Relaxed point defects in Bi3ScO6 (R-3)

Each is one defect in a periodic cell, named by the atoms that it adds and removes. Nearby atoms may have rearranged, and its site needn't be the most stable one. Unless it was free, the lattice is the bulk crystal's, which may come from another functional.

One O vacancy (Bi18O35Sc6, charge +2), loosely relaxed in r2SCAN:
59
Lattice="5.1101 -8.8509 0 -5.1101 -8.8509 0 0 0 -10.6445" pbc="T T T"
O 1.741 -12.285 -10.006
O -0.526 -10.104 -10.005
O -1.19 -13.599 -9.824
O 0.856 -16.023 -9.525
O 3.441 -8.478 -9.359
Bi 0.832 -8.205 -9.267
Bi -2.46 -5.464 -9.267
Bi 1.477 -4.06 -9.251
O 0.617 -1.419 -9.337
Sc 0.073 -11.769 -8.831
Bi -0.885 -15.271 -8.471
Bi 3.59 -10.604 -8.527
Bi -2.654 -9.33 -8.501
O -1.002 -7.281 -8.362
O 1.663 -6.095 -8.442
O -0.596 -4.326 -8.399
O -1.747 -11.279 -7.799
O 1.267 -10.433 -7.758
O 0.585 -13.465 -7.668
Sc -0.02 -5.941 -7.119
O 3.86 -10.028 -6.478
O -3.369 -9.265 -6.463
O 0.717 -7.483 -5.797
O -1.678 -5.657 -5.766
Bi -2.368 -11.405 -5.703
Bi 1.582 -9.879 -5.692
O 1.044 -4.663 -5.735
Bi 0.957 -13.921 -5.628
Sc 0.102 -0.235 -5.14
Bi -1.6 -7.818 -4.99
Bi 2.404 -6.294 -4.964
O -1.021 -13.1 -4.881
O 1.662 -12.052 -4.851
Bi -0.777 -3.678 -4.919
O -0.692 -10.242 -4.846
O -3.828 -7.608 -4.255
O 3.393 -8.504 -4.247
O 0.637 -1.848 -4.112
Sc -0.089 -11.786 -3.481
O -1.281 -7.24 -2.936
O 1.808 -6.254 -2.948
O -0.499 -4.157 -2.87
O 0.617 -13.36 -2.259
O 0.987 -10.48 -2.256
O -1.732 -11.646 -2.202
Bi 2.706 -8.524 -2.202
Bi -3.507 -6.978 -2.185
Bi 0.875 -2.338 -2.008
Sc -0.024 -5.929 -1.792
O -0.709 -16.133 -1.446
Bi -1.57 -13.843 -1.417
Bi 2.382 -12.248 -1.425
Bi -0.86 -9.492 -1.407
O 4.071 -10.132 -1.295
O -3.447 -9.018 -1.289
O 0.445 -7.669 -0.678
O -1.818 -5.492 -0.688
O 1.243 -4.646 -0.647
Sc -0.02 -17.564 -0.028

One O vacancy (Bi18O35Sc6, charge +1, atomic moments summing to 0.7 μB), loosely relaxed in r2SCAN:
59
Lattice="5.1101 -8.8509 0 -5.1101 -8.8509 0 0 0 -10.6445" pbc="T T T"
O 1.783 -12.24 -9.998
O -0.47 -10.047 -10.023
O -1.261 -13.178 -9.927
O 0.634 -1.52 -9.353
O 3.424 -8.621 -9.349
Bi 0.828 -8.22 -9.259
O -4.129 -7.475 -9.325
Bi -2.435 -5.458 -9.257
Bi 1.561 -4.029 -9.234
Sc 0.012 -11.77 -8.88
Bi 3.558 -10.69 -8.499
Bi -2.722 -9.252 -8.515
Bi -0.887 -15.412 -8.448
O -1.011 -7.273 -8.369
O 1.682 -6.086 -8.397
O -0.649 -4.374 -8.402
O -1.738 -11.316 -7.763
O 1.267 -10.419 -7.757
O 0.546 -13.491 -7.747
Sc -0.007 -5.931 -7.126
O -3.392 -9.26 -6.464
O 3.841 -10.07 -6.448
O 0.69 -7.478 -5.791
O -1.684 -5.674 -5.765
O 1.016 -4.63 -5.751
Bi 0.889 -13.974 -5.702
Bi -2.375 -11.389 -5.716
Bi 1.575 -9.887 -5.691
Sc 0.064 -0.185 -5.173
Bi -1.589 -7.789 -4.974
Bi 2.401 -6.302 -4.975
O -1.02 -13.113 -4.885
O 1.64 -12.068 -4.911
O -0.681 -10.247 -4.857
Bi -0.809 -3.67 -4.937
O 3.389 -8.43 -4.231
O -3.843 -7.588 -4.235
O 0.553 -1.803 -4.127
Sc -0.04 -11.795 -3.517
O -1.276 -7.229 -2.919
O 1.774 -6.326 -2.942
O -0.482 -4.165 -2.889
O 1.011 -10.455 -2.294
O 0.643 -13.34 -2.245
O -1.686 -11.637 -2.223
Bi 2.715 -8.451 -2.179
Bi -3.541 -6.981 -2.169
Bi 0.855 -2.329 -2.041
Sc -0.007 -5.916 -1.785
O -0.655 -16.166 -1.368
Bi -1.562 -13.717 -1.366
Bi 2.409 -12.23 -1.417
Bi -0.833 -9.477 -1.431
O 4.089 -10.184 -1.297
O -3.439 -9.04 -1.298
O 0.469 -7.665 -0.681
O -1.785 -5.464 -0.675
O 1.262 -4.611 -0.646
Sc -0.016 -17.651 -0.001

One Sc vacancy (Bi18O36Sc5, charge -3), loosely relaxed in r2SCAN:
59
Lattice="5.1101 -8.8509 0 -5.1101 -8.8509 0 0 0 -10.6445" pbc="T T T"
O 1.75 -12.203 -10.056
O -0.52 -10.083 -10.055
O -1.224 -13.123 -10.048
Bi 0.808 -8.211 -9.179
O -3.934 -7.391 -9.172
Bi -2.41 -5.452 -9.183
Bi 1.592 -4.038 -9.186
O 3.248 -8.567 -9.117
O 0.667 -1.727 -9.138
Sc -0.002 -11.804 -8.903
Bi -0.793 -15.547 -8.624
Bi 3.638 -10.623 -8.611
Bi -2.847 -9.233 -8.616
O 1.644 -6.147 -8.351
O -1.054 -7.191 -8.326
O -0.592 -4.344 -8.348
O 0.515 -13.509 -7.751
O 1.208 -10.491 -7.753
O -1.744 -11.42 -7.748
Sc 0.002 -5.897 -7.074
O -0.465 -15.979 -6.509
O 3.853 -10.144 -6.491
O -3.368 -9.293 -6.498
Bi 0.798 -14.11 -5.735
Bi -2.4 -11.347 -5.735
Bi 1.594 -9.953 -5.735
O 0.641 -7.444 -5.736
O -1.663 -5.684 -5.734
O 1.026 -4.566 -5.745
Sc -0.001 0 -5.324
O -1.024 -13.138 -4.9
O 1.664 -12.015 -4.912
O -0.644 -10.258 -4.91
Bi -1.591 -7.744 -4.91
Bi 2.395 -6.354 -4.909
Bi -0.798 -3.599 -4.911
O -3.855 -7.555 -4.157
O 3.368 -8.411 -4.148
O 0.466 -1.723 -4.138
Sc -0.001 -11.805 -3.573
O -1.204 -7.216 -2.893
O 1.742 -6.274 -2.9
O -0.525 -4.197 -2.896
O 0.592 -13.357 -2.296
O -1.642 -11.556 -2.292
O 1.052 -10.51 -2.319
Bi 2.845 -8.467 -2.031
Bi -3.638 -7.078 -2.036
Bi 0.795 -2.157 -2.025
Sc 0.001 -5.899 -1.744
O -0.664 -15.977 -1.511
Bi -1.598 -13.669 -1.46
Bi 2.413 -12.256 -1.462
O 3.935 -10.307 -1.479
Bi -0.808 -9.485 -1.467
O -3.252 -9.137 -1.536
O 0.519 -7.619 -0.589
O -1.751 -5.497 -0.588
O 1.224 -4.581 -0.597

One Bi vacancy (Bi17O36Sc6, charge -3), loosely relaxed in r2SCAN:
59
Lattice="5.1101 -8.8509 0 -5.1101 -8.8509 0 0 0 -10.6445" pbc="T T T"
Sc 5.002 -8.752 -10.541
O 1.731 -12.23 -10.064
O -1.33 -12.962 -10.036
O -0.397 -10.033 -9.951
O 3.116 -8.849 -9.694
O -3.884 -7.579 -9.548
O 0.522 -1.447 -9.28
Bi 1.008 -8.237 -9.193
Bi -2.587 -5.527 -9.199
Bi 1.674 -4.05 -9.23
Sc 0.019 -11.817 -8.832
Bi 3.523 -10.817 -8.554
Bi -2.699 -9.126 -8.548
O 1.535 -6.061 -8.494
O -0.847 -4.355 -8.293
O -1.229 -7.245 -8.214
O 1.245 -10.426 -7.766
O 0.805 -13.399 -7.734
O -1.728 -11.534 -7.688
Sc -0.058 -5.898 -7.131
O 3.825 -10.084 -6.512
O -3.34 -9.166 -6.478
O -0.57 -15.84 -6.175
O 0.747 -7.447 -5.871
O 1.042 -4.512 -5.884
Bi 0.752 -14.182 -5.781
Bi -2.395 -11.414 -5.689
Bi 1.626 -9.887 -5.697
O -1.597 -5.713 -5.628
Sc -0.014 -17.642 -5.37
Bi 2.481 -6.364 -5.016
Bi -0.843 -3.621 -4.982
O -0.982 -13.06 -4.922
O -0.645 -10.249 -4.855
Bi -1.583 -7.805 -4.925
O 1.774 -11.901 -4.732
O 3.266 -8.457 -4.214
O 0.42 -1.699 -4.194
O -3.749 -7.655 -4.129
Sc 0.051 -11.773 -3.565
O -0.46 -4.213 -2.954
O 1.795 -6.376 -2.882
O -1.209 -7.306 -2.842
O 0.673 -13.344 -2.255
O -1.644 -11.631 -2.282
O 0.984 -10.404 -2.242
Bi 0.824 -2.231 -2.157
Bi 2.684 -8.436 -2.127
Bi -3.526 -7.042 -2.084
Sc 0.028 -5.913 -1.771
O -0.627 -16.169 -1.407
Bi -1.572 -13.662 -1.416
Bi 2.459 -12.286 -1.429
O 4.113 -10.212 -1.345
Bi -0.8 -9.491 -1.345
O -3.504 -9.105 -1.332
O -1.74 -5.405 -0.672
O 1.311 -4.64 -0.651
O 0.515 -7.683 -0.616

One Bi vacancy (Bi17O36Sc6, charge -2, atomic moments summing to 0.9 μB), loosely relaxed in r2SCAN:
59
Lattice="5.1101 -8.8509 0 -5.1101 -8.8509 0 0 0 -10.6445" pbc="T T T"
Sc 4.981 -8.691 -10.55
O 1.713 -12.345 -10.057
O -1.34 -13.006 -10.022
O -0.314 -10.092 -9.966
O 3.09 -8.79 -9.676
O -3.85 -7.476 -9.535
Bi 1.031 -8.224 -9.2
Bi -2.613 -5.521 -9.189
Bi 1.707 -4.066 -9.25
O 0.523 -1.327 -9.239
Sc 0.018 -11.841 -8.838
Bi 3.527 -10.813 -8.547
Bi -2.698 -9.117 -8.54
O 1.495 -6.049 -8.51
O -0.967 -4.346 -8.271
O -1.357 -7.143 -8.22
O 0.881 -13.513 -7.797
O 1.281 -10.496 -7.768
O -1.715 -11.554 -7.699
Sc -0.074 -5.866 -7.103
O 3.843 -10.114 -6.517
O -3.329 -9.163 -6.49
O -0.575 -15.847 -6.183
O 0.724 -7.443 -5.918
O 1.017 -4.485 -5.921
Bi 0.768 -14.216 -5.779
Bi -2.389 -11.427 -5.703
Bi 1.615 -9.909 -5.702
O -1.598 -5.714 -5.589
Sc -0.011 -17.661 -5.37
Bi 2.472 -6.373 -5.049
O -0.975 -13.083 -4.938
O -0.626 -10.276 -4.885
Bi -1.559 -7.807 -4.911
Bi -0.863 -3.606 -4.946
O 1.791 -11.899 -4.738
O 3.266 -8.443 -4.24
O -3.752 -7.631 -4.151
O 0.418 -1.689 -4.162
Sc 0.062 -11.788 -3.577
O 1.8 -6.368 -2.892
O -0.499 -4.205 -2.905
O -1.2 -7.31 -2.826
O 0.701 -13.352 -2.269
O -1.633 -11.628 -2.289
O 0.998 -10.411 -2.257
Bi 2.674 -8.435 -2.148
Bi -3.524 -7.028 -2.098
Bi 0.82 -2.206 -2.126
Sc 0.048 -5.925 -1.768
O -0.634 -16.145 -1.423
Bi -1.581 -13.669 -1.429
Bi 2.462 -12.301 -1.427
O 4.116 -10.182 -1.289
Bi -0.77 -9.523 -1.337
O -3.519 -9.076 -1.297
O 1.327 -4.645 -0.663
O 0.541 -7.692 -0.609
O -1.751 -5.42 -0.618

One interstitial O atom (Bi18O37Sc6, charge -2), loosely relaxed in r2SCAN:
61
Lattice="5.1101 -8.8509 0 -5.1101 -8.8509 0 0 0 -10.6445" pbc="T T T"
O 0.833 -1.805 -10.123
O -1.191 -13.103 -10.009
O 1.801 -12.296 -9.97
O -0.467 -10.039 -9.972
O -4.065 -7.469 -9.496
Bi -2.425 -5.5 -9.258
O 3.727 -8.773 -9.193
Bi 0.861 -8.252 -9.213
Bi 1.534 -3.968 -9.241
Sc 0.06 -11.793 -8.837
Bi -0.803 -15.426 -8.547
Bi -2.805 -9.489 -8.451
O -0.59 -4.485 -8.508
O -0.951 -7.386 -8.374
O 1.721 -6.155 -8.359
Bi 3.843 -10.771 -8.293
O 0.492 -13.567 -7.75
O -1.627 -11.266 -7.727
O 1.291 -10.493 -7.699
O 0.829 -2.082 -7.515
Sc 0.029 -5.965 -7.121
O -0.373 -15.974 -6.501
O 3.694 -9.98 -6.29
O -3.058 -9.054 -6.258
Bi -2.654 -11.285 -5.754
O 0.697 -7.485 -5.83
O -1.659 -5.685 -5.848
Bi 0.85 -14.113 -5.672
Bi 1.546 -9.907 -5.674
O 0.981 -4.615 -5.742
Sc -5.068 -8.805 -5.274
Bi 2.437 -6.276 -4.974
Bi -0.839 -3.629 -4.953
Bi -1.534 -7.83 -4.946
O 1.598 -11.996 -4.83
O -1.019 -13.252 -4.742
O -0.814 -10.217 -4.728
O 0.57 -1.763 -4.253
O -3.819 -7.433 -4.214
O 3.467 -8.284 -4.144
Sc -0.109 -11.783 -3.581
O 1.688 -6.315 -2.97
O -0.576 -4.189 -2.923
O -1.319 -7.229 -2.796
O 0.63 -13.283 -2.185
O -1.729 -11.576 -2.17
O 0.958 -10.462 -2.219
Bi 2.691 -8.406 -2.16
Bi -3.486 -6.921 -2.16
Bi 0.862 -2.271 -2.056
Sc -0.007 -5.893 -1.763
O 4.036 -10.1 -1.46
O -3.47 -9.006 -1.524
Bi -1.569 -13.668 -1.387
Bi 2.381 -12.188 -1.404
Bi -0.844 -9.478 -1.386
O -0.751 -16.131 -1.263
O -1.803 -5.456 -0.663
O 1.254 -4.59 -0.681
O 0.454 -7.626 -0.609
Sc -5.076 -8.855 -0.088

One interstitial O atom (Bi18O37Sc6, charge -1, atomic moments summing to 0.9 μB), loosely relaxed in r2SCAN:
61
Lattice="5.1101 -8.8509 0 -5.1101 -8.8509 0 0 0 -10.6445" pbc="T T T"
O 0.951 -1.8 -10.122
O -1.263 -13.073 -9.976
O 1.765 -12.317 -10.003
O -0.487 -10.029 -9.972
O -4.051 -7.485 -9.495
Bi -2.428 -5.496 -9.281
O 3.745 -8.778 -9.184
Bi 0.862 -8.245 -9.249
Bi 1.569 -3.96 -9.224
Sc 0.053 -11.802 -8.845
Bi -0.794 -15.449 -8.552
Bi -2.745 -9.458 -8.505
O -0.933 -7.377 -8.399
O -0.631 -4.458 -8.445
Bi 3.827 -10.757 -8.253
O 1.714 -6.173 -8.31
O 0.515 -13.577 -7.758
O -1.655 -11.298 -7.748
O 1.279 -10.485 -7.712
O 0.808 -1.873 -7.44
Sc 0.006 -5.962 -7.138
O -0.353 -16.003 -6.52
O 3.645 -10.017 -6.243
O -2.945 -9.02 -6.243
Bi -2.64 -11.284 -5.768
O -1.712 -5.771 -5.827
Bi 0.844 -14.116 -5.685
Bi 1.503 -9.921 -5.676
O 0.572 -7.47 -5.734
O 0.963 -4.595 -5.742
Sc -5.07 -8.832 -5.308
Bi -1.542 -7.824 -4.952
Bi 2.437 -6.245 -4.971
O 1.52 -11.988 -4.871
Bi -0.813 -3.597 -4.926
O -1.084 -13.277 -4.755
O -0.852 -10.174 -4.687
O 0.547 -1.805 -4.277
O -3.78 -7.479 -4.228
O 3.527 -8.245 -4.148
Sc -0.135 -11.804 -3.563
O -1.296 -7.23 -2.861
O 1.763 -6.257 -2.945
O -0.526 -4.177 -2.91
O 0.618 -13.299 -2.22
O -1.749 -11.608 -2.172
O 0.952 -10.487 -2.233
Bi 2.736 -8.417 -2.18
Bi -3.516 -6.926 -2.175
Bi 0.885 -2.289 -2.041
Sc 0.012 -5.885 -1.766
O -3.456 -9.002 -1.535
Bi -1.582 -13.682 -1.365
Bi 2.369 -12.195 -1.421
O 4.046 -10.118 -1.431
Bi -0.838 -9.482 -1.398
O -0.714 -16.151 -1.275
O -1.783 -5.461 -0.688
O 0.449 -7.634 -0.648
O 1.262 -4.592 -0.649
Sc -5.054 -8.875 -0.082

One interstitial Sc atom (Bi18O36Sc7, charge +3), loosely relaxed in r2SCAN:
61
Lattice="5.1101 -8.8509 0 -5.1101 -8.8509 0 0 0 -10.6445" pbc="T T T"
O -1.267 -13.131 -10.02
O 1.783 -12.228 -10.018
O -0.514 -10.05 -10.026
Bi 0.935 -8.12 -9.274
Bi -2.389 -5.61 -9.274
Bi 1.449 -3.981 -9.276
O 3.518 -8.776 -9.178
O -4.23 -7.522 -9.186
O 0.73 -1.428 -9.176
Sc -0.002 -11.802 -8.939
Bi -0.932 -15.061 -8.655
Bi 3.284 -10.982 -8.637
Bi -2.349 -9.368 -8.636
O -0.96 -7.258 -8.451
O 1.661 -6.059 -8.451
O -0.689 -4.4 -8.459
O 0.376 -13.528 -7.763
O -1.704 -11.295 -7.768
O 1.294 -10.583 -7.771
Sc -5.104 -8.851 -7.696
Sc 0.002 -5.903 -7.069
O -0.469 -16.047 -6.539
O 3.92 -10.086 -6.532
O -3.431 -9.268 -6.536
O 0.625 -7.452 -5.779
O -1.657 -5.678 -5.786
O 1.031 -4.583 -5.796
Bi 0.807 -14.114 -5.7
Bi -2.408 -11.361 -5.701
Bi 1.582 -9.938 -5.696
Bi -1.571 -7.761 -4.951
Bi -0.831 -3.617 -4.957
O -1.028 -13.145 -4.876
O 1.676 -12.02 -4.892
O -0.641 -10.248 -4.903
Sc 5.098 -8.852 -4.92
Bi 2.392 -6.328 -4.947
O 3.286 -8.466 -4.118
O -3.872 -7.475 -4.124
O 0.544 -1.766 -4.118
Sc 0.004 -11.803 -3.577
O -1.282 -7.211 -2.893
O 1.77 -6.359 -2.891
O -0.484 -4.145 -2.903
O 0.64 -13.352 -2.259
O -1.67 -11.586 -2.268
O 1.031 -10.459 -2.277
Bi 2.639 -8.415 -2.061
Bi -3.502 -6.938 -2.064
Bi 0.843 -2.363 -2.066
Sc -0.004 -5.904 -1.793
Bi -1.562 -13.69 -1.479
Bi 2.418 -12.207 -1.47
Bi -0.858 -9.507 -1.476
O -0.696 -16.136 -1.196
O 4.094 -10.259 -1.178
O -3.394 -9.029 -1.199
O 0.54 -7.639 -0.668
O -1.781 -5.514 -0.666
O 1.225 -4.554 -0.674
Sc -5.105 -8.857 -0.022

One interstitial Sc atom (Bi18O36Sc7, charge +2, atomic moments summing to 0.8 μB), loosely relaxed in r2SCAN:
61
Lattice="5.1101 -8.8509 0 -5.1101 -8.8509 0 0 0 -10.6445" pbc="T T T"
O -0.404 -10.087 -10.075
O 1.796 -12.273 -10.027
O -1.25 -13.11 -9.942
Bi 0.917 -8.177 -9.296
O -4.004 -7.693 -9.252
Bi -2.504 -5.602 -9.27
Bi 1.322 -3.904 -9.261
O 3.502 -8.786 -9.225
O 0.597 -1.502 -9.163
Sc 0.061 -11.753 -8.905
Bi 3.344 -10.928 -8.569
Bi -2.409 -9.333 -8.648
O 1.52 -6.089 -8.564
O -1.012 -7.363 -8.408
O -0.729 -4.436 -8.449
Bi -1.227 -14.703 -8.299
Sc -0.039 -17.451 -7.778
O 1.277 -10.469 -7.752
O 0.665 -13.479 -7.728
O -1.645 -11.354 -7.741
Sc -0.046 -5.966 -7.096
O 3.917 -9.981 -6.567
O -3.44 -9.192 -6.638
O -0.415 -16.028 -6.383
O 0.672 -7.472 -5.795
O -1.706 -5.733 -5.811
O 1.01 -4.626 -5.818
Bi 0.919 -14.083 -5.662
Bi -2.353 -11.417 -5.735
Bi 1.574 -9.899 -5.673
Sc 5.092 -8.859 -4.987
Bi -1.594 -7.812 -4.956
Bi -0.802 -3.6 -4.981
O -1.031 -13.108 -4.892
O 1.693 -12.02 -4.858
O -0.641 -10.259 -4.873
Bi 2.404 -6.306 -4.938
O 0.48 -1.81 -4.179
O 3.288 -8.468 -4.13
O -3.797 -7.592 -4.114
Sc 0.004 -11.817 -3.56
O -1.268 -7.207 -2.915
O 1.79 -6.348 -2.87
O -0.49 -4.167 -2.946
O 1.036 -10.469 -2.289
O 0.621 -13.381 -2.243
O -1.642 -11.63 -2.222
Bi 2.644 -8.412 -2.082
Bi -3.479 -6.991 -2.07
Bi 0.847 -2.367 -2.1
Sc -0.017 -5.901 -1.788
Bi 2.431 -12.236 -1.458
Bi -0.825 -9.534 -1.473
Bi -1.519 -13.7 -1.387
O -0.662 -16.181 -1.302
O 4.111 -10.293 -1.209
O -3.407 -9.083 -1.241
O 0.507 -7.637 -0.688
O -1.806 -5.507 -0.682
O 1.158 -4.48 -0.667
Sc 5.101 -8.854 -0.041

One interstitial Bi atom (Bi19O36Sc6, charge +5), loosely relaxed in r2SCAN:
61
Lattice="5.1101 -8.8509 0 -5.1101 -8.8509 0 0 0 -10.6445" pbc="T T T"
Sc -5.041 -8.819 -10.624
O -1.287 -13.306 -10.005
O 1.671 -12.191 -10.022
O -0.683 -10.088 -10
O 3.205 -8.682 -9.79
Bi 1.648 -4.139 -9.402
Bi 0.85 -8.115 -9.287
O -4.048 -7.459 -9.249
Bi -2.53 -5.486 -9.152
O 0.68 -1.405 -9.207
Sc -0.151 -11.823 -8.888
Bi 3.065 -10.695 -8.895
Bi -2.514 -9.034 -8.527
O 1.606 -6.11 -8.497
Bi -0.818 -15.376 -8.43
O -1.112 -7.167 -8.387
O -0.683 -4.285 -8.362
O 1.186 -10.502 -7.855
O 0.443 -13.634 -7.8
O -1.769 -11.431 -7.598
Bi 0.511 -2.175 -7.182
Sc -0.012 -5.857 -7.099
O 3.857 -9.915 -6.729
O -3.497 -9.207 -6.501
O -0.522 -15.837 -6.315
O 0.594 -7.501 -5.782
Bi 0.861 -14.171 -5.679
Bi 1.608 -9.882 -5.72
O -1.675 -5.782 -5.745
O 1.025 -4.633 -5.75
Bi -2.083 -11.522 -5.479
Sc 5.002 -8.694 -5.166
Bi -1.569 -7.807 -4.939
Bi 2.301 -6.369 -4.92
O 1.856 -11.951 -4.804
Bi -0.984 -3.757 -4.836
O -0.862 -13.143 -4.738
O -0.454 -10.278 -4.713
O 0.308 -1.732 -4.305
O 3.156 -8.561 -4.205
O -3.902 -7.403 -4.081
Sc 0.269 -11.825 -3.474
O -1.444 -7.068 -2.909
O 1.649 -6.51 -2.882
O -0.481 -4.127 -2.793
O 0.978 -13.576 -2.322
Bi 0.833 -2.293 -2.31
O -1.389 -11.711 -2.157
O 1.26 -10.467 -2.16
Bi 2.648 -8.566 -2.081
Bi -3.461 -6.869 -2.078
Sc 0.021 -5.991 -1.776
Bi -1.559 -13.78 -1.476
Bi 2.543 -12.265 -1.369
Bi -0.875 -9.584 -1.405
O -0.319 -16.039 -1.318
O 4.287 -10.205 -1.321
O -3.246 -8.84 -1.212
O 1.31 -4.671 -0.773
O 0.487 -7.717 -0.698
O -2.1 -5.767 -0.712

One interstitial Bi atom (Bi19O36Sc6, charge +3), loosely relaxed in r2SCAN:
61
Lattice="5.1101 -8.8509 0 -5.1101 -8.8509 0 0 0 -10.6445" pbc="T T T"
O -1.293 -13.266 -10.003
O 1.683 -12.18 -10.006
O -0.622 -10.079 -9.98
O 3.13 -8.717 -9.738
O -4.072 -7.483 -9.376
Bi 1.665 -4.143 -9.428
Bi 0.844 -8.135 -9.272
Bi -2.402 -5.419 -9.166
O 0.632 -1.425 -9.183
Sc -0.14 -11.813 -8.877
Bi 3.06 -10.713 -8.874
Bi -2.566 -9.008 -8.576
Bi -0.785 -15.352 -8.488
O 1.613 -6.104 -8.497
O -1.115 -7.163 -8.343
O -0.692 -4.275 -8.245
O 0.385 -13.608 -7.783
O 1.191 -10.535 -7.794
O -1.802 -11.42 -7.626
Bi 0.513 -2.195 -7.167
Sc 0.023 -5.872 -7.056
O 3.86 -9.927 -6.718
O -3.507 -9.197 -6.567
O -0.503 -15.838 -6.373
O 0.64 -7.5 -5.765
Bi 0.865 -14.19 -5.689
Bi 1.635 -9.892 -5.687
O -1.622 -5.76 -5.681
O 1.071 -4.635 -5.747
Bi -2.086 -11.524 -5.49
Sc -0.068 -17.54 -5.183
Bi -1.515 -7.819 -4.91
Bi 2.368 -6.352 -4.925
O -0.867 -13.165 -4.776
O 1.863 -11.959 -4.762
O -0.452 -10.276 -4.791
Bi -0.988 -3.747 -4.841
O 0.389 -1.682 -4.288
O 3.213 -8.511 -4.212
O -3.9 -7.407 -4.162
Sc 0.234 -11.818 -3.434
O -1.227 -7.26 -2.896
O 1.801 -6.39 -2.85
O -0.604 -4.222 -2.851
O 0.806 -13.444 -2.261
O -1.542 -11.66 -2.276
Bi 0.874 -2.255 -2.254
O 1.091 -10.447 -2.163
Bi 2.645 -8.472 -2.085
Bi -3.539 -6.96 -2.08
Sc 0.001 -5.964 -1.775
Bi -1.536 -13.763 -1.524
O -0.592 -16.205 -1.359
Bi 2.55 -12.287 -1.397
Bi -0.854 -9.569 -1.417
O 4.182 -10.32 -1.263
O -3.456 -9.147 -1.292
O 1.36 -4.65 -0.794
O 0.499 -7.689 -0.664
O -1.667 -5.415 -0.535
Sc -0.019 -0.034 -0.035

One interstitial Bi atom (Bi19O36Sc6, charge +2, atomic moments summing to 0.8 μB), loosely relaxed in r2SCAN:
61
Lattice="5.1101 -8.8509 0 -5.1101 -8.8509 0 0 0 -10.6445" pbc="T T T"
O 1.644 -12.365 -10.06
O -1.263 -13.293 -9.98
O -0.62 -10.092 -9.933
O 3.428 -8.417 -9.561
Bi 1.708 -4.172 -9.369
Bi 2.877 -10.578 -9.259
O -4.009 -7.466 -9.331
O 0.815 -1.428 -9.34
Bi 0.822 -8.113 -9.231
Bi -2.42 -5.488 -9.203
Sc -0.114 -11.88 -8.828
Bi -2.518 -9.18 -8.48
Bi -0.786 -15.402 -8.431
O -1.002 -7.208 -8.352
O 1.692 -6.127 -8.415
O -0.646 -4.384 -8.377
O 1.239 -10.579 -7.806
O 0.496 -13.551 -7.706
O -1.791 -11.4 -7.661
Bi 0.094 -2.213 -7.42
Sc 0.035 -5.871 -7.046
O 3.768 -9.751 -6.543
O -3.596 -9.406 -6.547
O -0.465 -15.839 -6.297
O 0.674 -7.466 -5.763
Bi 1.652 -9.895 -5.728
O -1.594 -5.718 -5.69
O 1.06 -4.589 -5.744
Bi 0.856 -14.126 -5.646
Bi -2.301 -11.47 -5.56
Sc -0.044 -17.599 -5.157
Bi -1.495 -7.834 -4.948
Bi 2.409 -6.348 -4.909
O -0.947 -13.114 -4.826
O 1.832 -11.915 -4.751
O -0.609 -10.249 -4.806
Bi -0.93 -3.723 -4.816
O -3.798 -7.486 -4.203
O 3.237 -8.481 -4.142
O 0.383 -1.704 -4.12
Sc 0.108 -11.757 -3.514
O -1.163 -7.314 -2.931
O 1.833 -6.353 -2.831
O -0.592 -4.247 -2.836
O 0.763 -13.432 -2.358
O -1.61 -11.655 -2.241
O 1.053 -10.458 -2.18
Bi -3.494 -6.972 -2.153
Bi 2.691 -8.476 -2.059
Bi 0.859 -2.246 -2.111
Sc 0.014 -5.983 -1.77
Bi -1.543 -13.769 -1.509
Bi 2.471 -12.356 -1.486
O -0.544 -16.183 -1.443
Bi -0.847 -9.564 -1.382
O -3.421 -9.109 -1.356
O 4.136 -10.231 -1.143
O 1.368 -4.725 -0.725
O 0.443 -7.676 -0.616
O -1.729 -5.469 -0.61
Sc -5.026 -8.758 -0.005

O in place of one Sc atom (Bi18O37Sc5, charge +1, atomic moments summing to 1.7 μB), loosely relaxed in r2SCAN:
60
Lattice="5.1101 -8.8509 0 -5.1101 -8.8509 0 0 0 -10.6445" pbc="T T T"
O -0.447 -10.069 -10.184
O -1.305 -13.134 -10.118
O 1.659 -12.399 -10.067
Bi 0.785 -8.374 -9.18
Bi -2.501 -5.462 -9.153
Bi 1.639 -4.087 -9.188
O -3.933 -7.393 -9.128
O 0.762 -1.87 -8.985
Sc -0.028 -11.877 -8.932
Bi -2.807 -9.155 -8.614
O 3.253 -8.667 -8.644
Bi -0.88 -15.644 -8.525
Bi 3.773 -10.749 -8.477
O -0.559 -4.407 -8.426
O -0.98 -7.354 -8.297
O 1.751 -6.058 -8.266
O -1.872 -11.816 -7.838
O 0.877 -10.331 -7.834
O 0.796 -13.439 -7.737
Sc -0.016 -5.931 -7.058
O -3.297 -9.144 -6.483
O -0.521 -15.938 -6.411
O 4.028 -10.362 -6.392
Bi -2.447 -11.476 -5.804
Bi 1.468 -9.858 -5.838
O 0.734 -7.472 -5.823
O -1.743 -5.743 -5.81
O 0.976 -4.513 -5.774
Bi 0.895 -14.024 -5.698
Sc -5.099 -8.855 -5.319
O -0.642 -10.224 -5.122
Bi -1.702 -7.865 -5.01
Bi 2.462 -6.361 -5.025
O -1.059 -13.034 -4.864
O 1.625 -11.952 -4.912
Bi -0.808 -3.524 -4.913
O 3.342 -8.366 -4.196
O -3.808 -7.66 -4.081
O 0.519 -1.765 -4.107
Sc -0.014 -11.65 -3.683
O 1.685 -6.42 -2.935
O -1.238 -7.512 -2.812
O -0.378 -4.124 -2.829
O 0.864 -10.073 -2.523
O -1.687 -11.224 -2.392
O 0.618 -13.158 -2.271
Bi 2.642 -8.237 -2.17
Bi 1.029 -2.349 -2.097
Bi -3.641 -7.133 -1.969
Sc -0.039 -5.888 -1.783
O -0.8 -15.739 -1.572
Bi -1.541 -13.64 -1.535
Bi -0.838 -9.343 -1.513
Bi 2.391 -12.359 -1.398
O -2.956 -9.112 -1.215
O 4.195 -10.172 -1.114
O -1.933 -5.455 -0.791
O 0.337 -7.693 -0.688
O 1.246 -4.656 -0.637
O 4.795 -9.196 -0.424
